Relaxed structures: amorphous Hf63Zr30Ti7 oxide

A learned potential made each cell by melting and quenching, and DFT then relaxed it at 0 K.

A cell of the glass, with its volume free (Hf21O66Ti2Zr10), relaxed in r2SCAN+rVV10:
99
Lattice="10.7392 0 0 0 10.7392 0 0 0 10.7392" pbc="T T T"
O 8.693 6.502 0.031
Zr 6.365 7.449 0.133
O 3.946 0.882 0.178
Hf 6.998 3.43 0.232
O 6.072 10.425 0.162
Hf 3.957 4.661 0.59
Hf 1.432 7.387 0.872
Hf 7.881 0.188 1.01
O 2.284 9.384 1.04
O 8.014 8.806 1.083
Hf 4.309 9.766 1.102
Hf 0.533 10.673 1.134
O 8.698 3.793 1.247
Zr 0.88 3.547 1.257
O 0.253 5.753 1.3
O 10.577 8.683 1.571
O 5.556 3.898 1.673
O 1.445 1.594 1.779
Hf 9.042 5.685 1.803
O 7.022 6.387 1.839
O 7.012 1.921 1.93
O 5.582 8.436 1.935
O 9.549 0.955 2.048
O 2.48 4.479 2.092
O 4.335 6.094 2.214
O 4.217 0.039 2.852
O 7.025 10.41 2.921
Zr 8.664 2.619 3.037
O 1.698 7.331 2.98
O 10.474 3.692 3.103
Hf 5.942 5.21 3.13
Zr 7.337 8.411 3.061
O 9.028 7.057 3.335
Hf 5.808 1.205 3.593
O 7.952 4.715 3.574
Zr 10.662 8.171 3.642
Hf 2.886 5.883 3.657
O 0.896 10.213 3.767
O 4.129 2.378 3.857
Zr 2.679 0.715 4.1
O 9.108 9.455 4.122
O 6.486 6.877 4.353
O 7.12 2.543 4.452
O 4.574 5.003 4.662
O 9.529 1.852 4.85
O 1.931 4.637 4.902
O 1.425 2.125 4.965
Hf 10.18 0.015 5.176
Zr 0.068 3.605 5.228
O 10.256 5.655 5.223
O 3.298 9.826 5.208
O 3.297 7.208 5.279
Hf 8.209 5.752 5.43
O 6.049 0.589 5.495
Zr 3.395 3.324 5.588
O 0.363 7.971 5.625
O 3.474 1.337 5.988
Hf 5.158 6.823 5.976
O 8.212 7.559 6.238
Hf 7.721 1.927 6.345
O 8.774 3.847 6.295
Hf 2.093 8.679 6.287
O 5.699 8.686 6.389
O 8.592 10.732 6.539
O 6.548 5.319 6.567
O 0.717 10.43 6.783
Hf 4.587 10.578 6.759
Ti 0.325 6.14 6.901
O 0.598 4.275 7.179
O 4.065 3.93 7.312
Hf 7.578 9.023 7.38
O 1.84 7.015 7.578
O 6.407 2.504 7.681
O 3.316 9.164 7.841
O 9.498 1.959 7.92
O 4.694 6.443 7.94
O 9.775 6.064 8.077
O 6.223 10.531 8.068
Hf 5.74 4.464 8.259
O 9.463 9.179 8.321
O 3.859 1.122 8.42
Zr 10.342 0.229 8.464
Zr 9.642 3.987 8.565
Hf 3.347 7.421 8.934
O 7.701 4.244 9.226
O 7.363 8.156 9.225
Hf 5.685 1.099 9.455
O 1.186 0.609 9.846
Ti 2.772 1.613 9.821
O 5.193 3.137 9.933
O 0.615 7.968 9.925
O 7.538 1.64 10.224
O 10.664 3.532 10.171
Hf 9.371 8.283 10.174
O 5.585 5.59 10.262
O 4.536 8.322 10.297
O 2.58 3.317 10.535
O 2.791 6.249 10.541
O 9.625 10.45 10.512

A cell of the glass, with its volume free (Hf21O68Ti3Zr10), relaxed in r2SCAN+rVV10:
102
Lattice="10.7557 0 0 0 10.7557 0 0 0 10.7557" pbc="T T T"
O 2.317 1.984 0.074
O 6.22 0.54 0.242
O 8.437 9.91 0.484
Hf 0.371 6.14 0.619
O 9.715 7.645 0.619
Zr 0.773 0.964 0.795
O 1.863 4.789 0.819
O 4.55 2.322 1.12
Hf 8.914 3.763 1.118
O 4.323 4.899 1.093
Zr 5.844 6.26 1.241
O 6.839 8.09 1.246
O 4.358 9.976 1.399
O 9.719 1.888 1.457
O 7.199 4.653 1.627
Hf 2.636 8.762 1.594
O 0.717 9.826 1.558
O 4.011 7.269 1.838
Zr 6.417 9.954 1.859
Hf 9.666 9.159 2.017
O 10.036 5.272 2.093
O 1.394 6.975 2.404
Hf 2.98 5.566 2.493
O 1.039 1.688 2.8
Ti 4.958 2.307 2.863
O 8.062 9.863 3.096
O 8.576 3.273 3.171
O 6.214 6.167 3.216
O 5.828 0.733 3.271
O 3.789 3.845 3.506
O 1.386 4.641 3.528
O 9.906 7.904 3.497
O 2.679 9.497 3.506
O 5.518 8.965 3.64
O 3.556 1.444 3.734
Hf 9.83 1.794 3.713
Ti 7.366 4.671 3.694
O 10.344 10.482 3.765
Hf 2.01 2.836 4.115
O 6.117 3.318 4.096
Zr 10.719 6.149 4.086
Hf 4.332 10.4 4.426
O 3.823 6.168 4.495
O 8.91 5.299 4.679
Hf 5.669 7.386 4.838
Hf 1.226 9.941 4.815
O 7.61 7.69 4.916
O 8.516 1.001 5.008
Zr 8.718 9.386 4.995
O 0.271 2.578 5.196
Hf 4.699 4.279 5.398
O 1.361 8.077 5.425
O 6.484 5.351 5.473
O 2.622 0.192 5.764
O 1.282 5.494 5.919
O 9.762 7.417 5.909
O 2.896 3.225 5.999
O 4.266 8.529 5.962
O 5.172 0.376 6.173
Hf 2.773 6.836 6.179
O 10.442 9.956 6.338
O 7.271 9.876 6.361
Hf 7.235 1.237 6.498
Zr 8.182 6.248 6.458
O 5.325 2.864 6.773
O 4.248 5.622 6.958
O 6.436 7.455 7.08
Zr 3.657 1.478 7.248
Hf 1.084 3.807 7.191
O 7.879 2.957 7.345
O 9.892 5.114 7.385
Hf 0.06 8.142 7.417
Zr 5.664 9.443 7.626
O 1.698 1.74 7.667
O 8.737 0.587 7.875
O 1.858 7.342 7.947
Hf 10.727 0.697 8.005
O 7.277 5.106 8.145
O 10.344 2.785 8.218
O 6.359 1.039 8.42
Ti 9.057 4.029 8.543
Hf 5.524 6.26 8.461
O 9.25 7.664 8.546
O 0.963 9.695 8.457
O 3.945 10.462 8.571
Zr 6.207 3.133 8.692
O 2.102 4.332 8.766
O 4.484 7.956 8.853
O 7.044 9.414 9.133
O 4.221 2.251 9.151
Hf 2.62 8.792 9.2
O 4.949 4.585 9.429
Zr 7.963 0.593 9.806
O 10.265 0.683 9.953
O 7.884 2.837 10.05
O 6.697 6.58 10.119
Hf 8.074 8.047 10.187
O 9.803 4.8 10.283
Hf 3.233 3.81 10.374
Hf 4.142 0.692 10.623
O 1.874 7.634 10.685
O 2.479 10.194 10.706

A cell of the glass, with its volume free (Hf21O66Ti2Zr10), relaxed in r2SCAN+rVV10:
99
Lattice="10.6213 0 0 0 10.6213 0 0 0 10.6213" pbc="T T T"
O 2.092 8.661 0.233
O 8.331 0.494 0.282
O 3.158 5.795 0.392
O 4.898 8.712 0.561
Zr 9.824 2.308 0.741
O 0.145 0.477 0.857
O 7.856 8.148 0.885
O 4.643 0.842 1.03
O 6.446 3.319 1.003
O 8.826 4.301 1.057
Hf 4.747 4.554 1.194
O 5.605 6.383 1.205
Zr 1.332 6.977 1.233
Hf 2.31 2.148 1.303
Hf 6.613 1.191 1.359
Hf 3.375 9.754 1.479
Zr 9.288 9.672 1.577
Zr 6.171 8.123 2.082
O 10.289 7.878 2.245
O 8.439 2.022 2.398
O 0.665 2.641 2.406
O 7.238 10.102 2.431
O 3.448 3.516 2.484
O 2.397 0.546 2.606
O 2.757 7.982 2.557
Hf 7.83 4.031 2.803
O 1.004 5.691 2.776
O 4.752 9.578 3.057
O 5.807 4.586 3.224
O 5.753 1.769 3.253
O 7.854 6.302 3.307
O 10.076 10.574 3.317
O 9.633 4.449 3.631
Hf 9.884 6.482 3.677
Zr 1.018 3.941 3.894
O 5.332 7.348 3.89
Ti 3.477 7.673 4.22
Zr 1.267 0.527 4.331
Hf 4.596 3.235 4.268
Hf 8.848 1.185 4.433
O 3.151 5.899 4.376
Hf 5.623 0.074 4.482
O 7.837 2.931 4.646
O 2.475 2.547 4.668
O 2.366 9.559 4.792
O 10.559 2.275 4.992
Hf 6.521 6.11 4.983
O 7.508 10.471 5.133
O 9.928 7.614 5.309
O 0.675 5.392 5.45
O 4.724 1.587 5.521
O 6.04 4.191 5.741
O 10.023 0.042 5.848
O 7.238 7.931 5.799
O 8.268 5.44 5.9
O 4.885 9.542 6.005
O 2.898 7.61 6.118
O 3.678 4.119 6.169
Hf 8.881 9.055 6.247
O 1.683 0.793 6.426
Ti 7.942 3.593 6.419
Hf 2.488 5.751 6.444
O 5.413 6.478 6.723
Hf 3.149 2.17 6.775
Zr 2.814 9.526 6.892
O 8.384 1.748 6.965
Zr 9.927 5.96 7.041
Hf 10.59 1.946 7.1
O 9.699 3.847 7.162
Hf 5.891 8.385 7.321
Hf 5.196 4.609 7.674
O 9.443 7.836 7.777
O 1.608 3.016 7.872
O 1.061 5.693 7.947
O 3.627 0.495 7.997
O 1.305 9.137 8.047
O 7.626 9.615 8.023
O 7.068 3.878 8.05
O 4.5 2.819 8.186
O 3.479 5.591 8.388
O 4.136 8.409 8.388
O 10.178 0.711 8.685
Hf 8.074 0.882 8.831
O 6.437 7.504 9.124
O 8.687 5.857 9.21
Hf 1.892 4.62 9.544
Hf 8.4 7.79 9.539
Hf 4.301 1.43 9.628
O 6.278 1.193 9.712
O 8.705 2.709 9.666
Zr 0.911 10.031 9.739
O 5.588 5.034 9.762
Zr 4.554 7.063 9.903
Hf 7.617 4.362 9.997
O 9.973 8.873 10.333
O 2.555 0.571 10.498
O 0.636 5.802 10.477
O 0.974 3.036 10.567
O 3.558 3.185 10.552

A cell of the glass, with its volume free (Hf21O66Ti2Zr10), relaxed in r2SCAN+rVV10:
99
Lattice="10.7206 0 0 0 10.7206 0 0 0 10.7206" pbc="T T T"
O 8.698 0.543 0.161
O 7.643 2.876 0.337
O 5.19 4.616 0.331
O 1.071 7.093 0.295
O 3.926 7.353 0.372
O 3.995 9.847 0.388
O 9.802 9.144 0.719
O 6.983 6.228 1.114
Zr 0.057 0.22 1.225
Hf 8.254 7.887 1.209
O 0.687 4.167 1.33
O 6.885 9.4 1.311
Hf 7.207 1.086 1.523
O 4.213 2.388 1.63
Hf 4.804 6.17 1.583
O 1.785 1.371 1.668
O 1.871 9.494 1.755
Zr 3.449 0.225 2.033
Hf 0.896 6.117 1.974
O 9.629 6.656 2.129
O 2.966 5.559 2.156
O 10.022 1.857 2.446
O 5.457 0.532 2.577
O 7.006 2.612 3.045
Zr 1.143 2.814 3.014
O 8.031 0.193 3.224
O 5.55 7.335 3.226
Hf 6.147 9.36 3.212
O 10.614 9.951 3.165
Hf 5 2.872 3.46
O 8.002 8.211 3.464
O 4.038 9.399 3.488
O 5.013 4.902 3.594
O 1.769 7.173 3.607
O 9.064 4.4 3.7
O 0.91 4.808 3.666
Ti 8.676 6.2 3.751
O 2.969 3.292 3.871
Zr 1.64 9.138 3.903
Hf 8.803 2.232 3.998
O 2.477 0.413 4.068
Hf 2.835 5.307 4.22
Hf 9.171 9.63 4.587
O 9.978 6.609 4.777
O 0.193 2.668 4.859
Ti 5.667 6.427 4.852
O 4.734 1.763 5.124
O 6.056 10.163 5.082
O 7.361 5.834 5.223
Hf 4.043 10.565 5.298
O 9.228 0.76 5.394
Hf 10.48 4.687 5.385
O 0.269 9.114 5.504
O 3.953 6.258 5.595
O 8.808 3.272 5.882
O 2.808 8.978 6.002
O 1.655 5.014 6.086
O 5.723 7.843 6.088
O 5.878 3.941 6.222
O 8.363 9.018 6.371
Zr 9.948 1.865 6.992
Hf 7.618 4.523 6.991
O 9.468 5.526 7.007
Zr 6.662 9.617 7.001
Hf 5.168 2.305 7.075
O 4.603 0.088 7.319
O 1.131 0.543 7.313
O 6.904 1.231 7.319
Hf 1.135 9.307 7.301
Zr 4.012 7.531 7.353
O 3.312 2.811 7.596
O 0.627 2.979 8.037
Hf 2.263 4.49 7.951
O 9.367 0.565 8.347
O 3.658 5.837 8.26
O 8.685 3.148 8.39
O 10.392 8.367 8.358
O 5.36 8.554 8.464
O 7.405 5.648 8.629
O 2.583 8.528 8.568
Zr 9.569 6.45 8.781
O 0.655 5.415 8.92
O 5.933 3.121 8.955
O 7.178 10.142 9.045
Hf 1.669 1.425 9.094
Hf 7.649 1.611 9.239
Hf 5.029 10.291 9.494
O 3.585 1.08 9.579
Hf 9.171 9.621 9.551
O 2.374 3.429 9.912
O 8.348 7.791 9.883
O 1.063 10.285 9.981
Zr 0.064 3.847 10.183
O 0.169 1.878 10.41
Zr 4.332 2.874 10.385
Hf 7.184 4.721 10.423
O 9.234 5.17 10.409
O 5.957 1.07 10.545
Hf 2.344 8.522 10.656

A cell of the glass, with its volume free (Hf21O68Ti3Zr10), relaxed in r2SCAN+rVV10:
102
Lattice="10.7767 0 0 0 10.7767 0 0 0 10.7767" pbc="T T T"
Hf 0.719 1.302 0.172
O 2.846 1.502 0.197
O 8.712 7.202 0.248
O 2.942 5.162 0.321
O 1.364 10.148 0.591
Zr 3.402 10.164 0.647
O 7.699 0.494 0.833
Hf 5.818 1.444 0.798
Ti 3.012 3.329 0.9
O 1.13 3.215 0.954
Zr 9.974 4.144 1.029
O 4.606 6.669 1.255
O 0.335 5.763 1.432
O 8.03 4.964 1.466
Zr 6.624 6.586 1.548
O 9.716 9.099 1.463
Zr 2.538 6.824 1.684
Ti 9.981 7.221 1.756
O 10.373 0.91 1.881
O 4.729 0.342 2.053
O 7.052 2.409 2.074
O 3.473 8.817 2.184
O 0.927 7.924 2.334
O 3.504 3.212 2.647
Hf 0.61 9.942 2.606
Zr 8.511 0.988 2.733
O 6.533 8.245 2.661
O 2.09 0.477 2.807
O 9.517 3.462 2.966
O 5.911 5.325 3.004
O 8.856 7.019 3.122
Hf 7.421 3.973 3.286
Zr 5.036 9.552 3.418
O 2.831 6.047 3.452
O 7.123 10.48 3.485
Zr 8.177 8.754 3.973
O 9.774 10.214 3.988
Hf 2.568 1.752 4.188
O 1.238 3.175 4.18
O 5.814 3.196 4.276
Zr 4.276 4.622 4.281
O 8.055 1.992 4.544
O 1.39 9.145 4.517
O 4.234 7.994 4.569
O 4.352 0.312 4.681
Hf 10.399 4.051 4.731
O 8.308 4.735 5.002
O 0.278 5.966 5.073
Zr 2.291 7.39 5.113
O 3.748 2.905 5.449
O 6.671 8.666 5.389
Hf 5.447 1.701 5.6
O 5.566 5.627 5.612
O 9.188 8.119 5.775
O 1.663 0.887 5.885
O 3.047 5.556 5.955
Hf 0.364 9.952 6.053
O 10.106 2.878 6.33
Hf 5.215 7.535 6.322
Hf 8.449 1.544 6.432
Hf 7.142 4.895 6.647
O 6.757 0.339 6.75
O 9.295 10.531 6.703
Hf 10.229 6.655 6.762
O 0.923 8.003 6.824
O 3.35 8.154 6.843
O 6.518 2.972 6.863
Hf 7.786 8.973 7.23
O 7.036 6.833 7.372
O 4.521 1.413 7.536
O 9.037 5.177 7.492
O 0.801 4.936 7.593
Ti 2.698 4.991 7.676
Hf 2.386 1.2 7.818
O 5.732 8.854 7.826
O 1.142 10.26 7.865
O 8.694 2.29 8.26
O 3.11 3.246 8.255
Hf 10.279 3.561 8.439
O 4.625 5.202 8.357
O 9.111 7.756 8.384
Hf 2.195 8.574 8.579
Hf 5.469 10.659 8.585
Hf 5.258 3.255 8.711
O 2.599 6.505 8.712
O 6.965 4.454 8.808
O 0.9 2.095 8.892
O 3.359 10.398 8.85
O 7.806 9.995 9.036
Hf 8.065 6.077 9.305
O 6.406 1.626 9.485
O 0.594 8.099 9.727
Hf 8.416 1.055 9.829
O 10.148 0.075 9.891
O 9.695 4.929 9.875
Hf 4.275 6.413 10.024
Zr 9.686 8.916 10.102
O 6.317 6.645 10.229
O 3.338 8.227 10.345
O 9.691 2.505 10.59
O 5.277 10.439 10.552
O 4.836 3.16 10.756

A cell of the glass, with its volume free (Hf21O66Ti2Zr10), relaxed in r2SCAN+rVV10:
99
Lattice="10.8639 0 0 0 10.8639 0 0 0 10.8639" pbc="T T T"
O 4.023 7.955 0.187
Hf 0.348 6.869 0.283
O 8.423 1.924 0.733
O 1.256 5.157 0.837
Hf 8.747 10.765 0.827
O 3.625 1.143 1.004
O 7.744 8.793 1.106
Ti 5.387 0.748 1.244
O 7.415 4.627 1.213
O 3.71 3.753 1.281
O 6.112 6.995 1.378
O 10.73 0.032 1.455
O 0.297 2.933 1.503
Hf 8.178 6.795 1.474
Zr 5.304 5.089 1.665
O 5.217 9.73 1.71
Hf 9.226 3.503 1.83
O 10.031 7.914 1.831
Zr 1.677 1.213 1.856
Hf 3.437 8.171 2.091
O 2.351 9.919 2.07
O 9.599 5.514 2.333
O 1.405 7.513 2.316
Zr 2.226 4.552 2.449
O 3.576 6.087 2.363
O 5.889 1.807 2.509
O 8.023 10.705 2.724
Hf 0.51 9.482 2.752
Hf 6.644 9.117 3.079
O 2.183 2.616 3.317
Ti 10.628 6.72 3.364
O 8.647 2.832 3.526
O 5.724 4.892 3.544
O 7.809 7.466 3.593
O 4.684 8.283 3.679
O 0.915 0.359 3.783
O 0.889 5.274 3.868
Hf 7.193 1.578 4.076
O 10.588 8.419 4.277
O 6.242 10.542 4.415
O 2.161 8.175 5.121
Hf 1.654 1.658 5.183
O 9.845 6.268 5.151
O 6.115 2.723 5.251
O 3.333 0.712 5.428
Hf 5.505 4.532 5.492
O 10.561 2.49 5.613
Hf 4.084 7.867 5.564
Zr 0.102 4.476 5.715
O 3.894 5.914 5.682
Hf 7.994 7.174 5.693
O 8.082 1.01 5.858
O 6.208 8.239 5.851
O 1.987 3.646 6.045
Hf 0.508 7.818 6.098
O 8.731 9.025 6.132
Zr 6.974 10.16 6.273
O 6.812 5.694 6.441
O 1.099 6.011 6.789
O 5.491 0.312 7.094
O 1.528 1.02 7.194
Zr 9.233 2.08 7.205
O 9.593 4.258 7.237
O 3.653 9.016 7.192
Hf 3.44 0.203 7.335
O 4.689 4.229 7.432
Zr 2.779 4.938 7.493
O 9.889 0.238 7.606
O 9.061 7.163 7.652
O 0.415 8.943 7.67
Hf 9.299 9.213 8.22
O 7.43 9.988 8.339
O 3.699 6.564 8.45
Zr 5.668 5.691 8.627
O 4.159 1.556 8.744
O 7.591 2.043 8.666
Hf 9.322 5.565 8.822
Hf 0.603 0.472 8.936
O 10.628 2.347 8.866
O 7.479 4.781 8.907
Hf 6.072 0.625 9.009
O 2.342 10.36 9.071
Zr 3.153 8.516 9.238
O 2.439 3.9 9.252
O 0.362 5.547 9.426
O 6.404 7.373 9.355
O 4.852 9.824 9.507
O 9.856 10.145 9.963
Hf 3.696 2.679 10.327
Zr 7.326 3.338 10.291
Hf 0.568 3.596 10.283
O 5.331 4.484 10.261
O 1.454 8.1 10.255
O 9.407 4.047 10.503
O 9.186 6.821 10.534
O 1.67 1.795 10.554
O 5.708 2.023 10.65
Hf 5.985 8.69 10.766
O 6.813 10.729 10.839
